Relaxed crystal structures

BaBiO3 (R3), relaxed in r2SCAN:
{"group": "R3", "cell": {"a": 6.122, "c": 16.815}, "sites": [["Bi", "3a", 0, 0, 0], ["Bi", "3a", 0, 0, 0.309], ["Ba", "3a", 0, 0, 0.5263], ["Ba", "3a", 0, 0, 0.7858], ["O", "9b", 0.0802, 0.3357, 0.9103], ["O", "9b", 0.0657, 0.6774, 0.0543]]}
